Relaxed structures: Si0.46875Ge0.40625Sn0.125/Si0.03125Ge0.96875 on Ge(001)

Each layer is strained to the substrate's lattice, and an alloy is one quasirandom cell.

A superlattice of the two layers (Ge65Si24Sn7), relaxed in r2SCAN:
96
Lattice="7.9903 0 0 0 7.9903 0 0 0 33.8727" pbc="T T T"
Si 7.895 3.946 0.597
Si 4.094 3.967 0.621
Si 0.009 0.058 0.702
Ge 3.972 0.03 0.755
Si 6.038 0.121 2.013
Si 6.009 3.862 1.97
Si 1.934 0.04 2.112
Sn 1.985 3.98 2.075
Sn 6.09 5.978 3.374
Ge 6.02 1.996 3.509
Ge 1.881 6.117 3.519
Ge 1.972 1.9 3.619
Ge 4.013 1.966 4.988
Si 7.974 2.006 4.953
Sn 3.943 6.029 5.011
Ge 0.035 5.992 5.065
Si 0.007 3.934 6.332
Ge 7.976 0.074 6.404
Ge 4.006 0.087 6.544
Ge 3.985 3.913 6.456
Si 1.959 0.019 7.815
Si 6.03 0.034 7.823
Ge 1.928 3.969 7.783
Ge 6.058 3.959 7.787
Si 1.865 6.01 9.106
Si 6.117 6.03 9.08
Ge 2.002 1.974 9.205
Si 5.994 1.959 9.183
Si 4.025 1.994 10.529
Ge 7.963 1.975 10.549
Sn 4.009 5.985 10.531
Si 7.965 6.023 10.539
Si 7.895 3.998 11.817
Si 7.989 0.011 11.935
Si 4.103 3.85 11.94
Ge 3.976 0.13 12.035
Si 6.045 3.86 13.244
Si 6.044 0.111 13.277
Sn 1.959 3.965 13.341
Si 1.927 0.052 13.355
Sn 6.067 5.976 14.651
Ge 6.071 1.985 14.77
Ge 1.901 6.125 14.759
Ge 1.935 1.886 14.889
Ge 4.023 1.966 16.192
Si 7.973 1.953 16.27
Ge 0.047 6.041 16.305
Sn 3.928 6.012 16.3
Ge 0.022 3.956 17.629
Si 7.979 0.04 17.667
Ge 3.978 3.872 17.711
Ge 4.018 0.113 17.763
Ge 1.955 0.048 19.078
Ge 6.048 0.025 19.104
Ge 1.98 3.942 19.104
Ge 6.014 3.97 19.065
Ge 6.027 2.008 20.525
Ge 1.995 5.995 20.454
Ge 6.002 5.983 20.471
Ge 1.967 1.99 20.553
Ge 4.004 1.997 21.908
Ge 0.006 5.987 21.891
Ge 3.995 5.992 21.879
Ge 7.985 2.003 21.967
Ge 0.002 4.012 23.337
Ge 3.998 4.001 23.316
Ge 4.001 7.983 23.308
Ge 7.989 7.973 23.329
Ge 2.001 4.001 24.735
Ge 5.995 4.003 24.741
Ge 2.005 7.984 24.725
Ge 5.99 7.982 24.733
Ge 1.997 1.996 26.137
Ge 5.998 1.992 26.146
Ge 1.999 5.994 26.143
Ge 5.996 5.997 26.15
Ge 3.992 2.002 27.55
Ge 3.995 5.99 27.543
Ge 0.008 1.972 27.569
Ge 0.004 6.019 27.562
Si 0.012 7.984 28.944
Ge 3.985 7.983 28.941
Ge 3.999 4.005 28.963
Ge 7.988 4.002 28.957
Ge 1.973 7.972 30.345
Ge 6.019 7.986 30.298
Ge 1.995 4.013 30.365
Ge 5.996 4.002 30.378
Ge 1.999 1.995 31.728
Ge 5.994 1.963 31.732
Ge 1.99 5.995 31.811
Ge 6.002 6.031 31.759
Ge 0.007 1.977 33.124
Ge 3.99 1.991 33.138
Ge 4.022 6 33.2
Ge 7.965 6.019 33.225
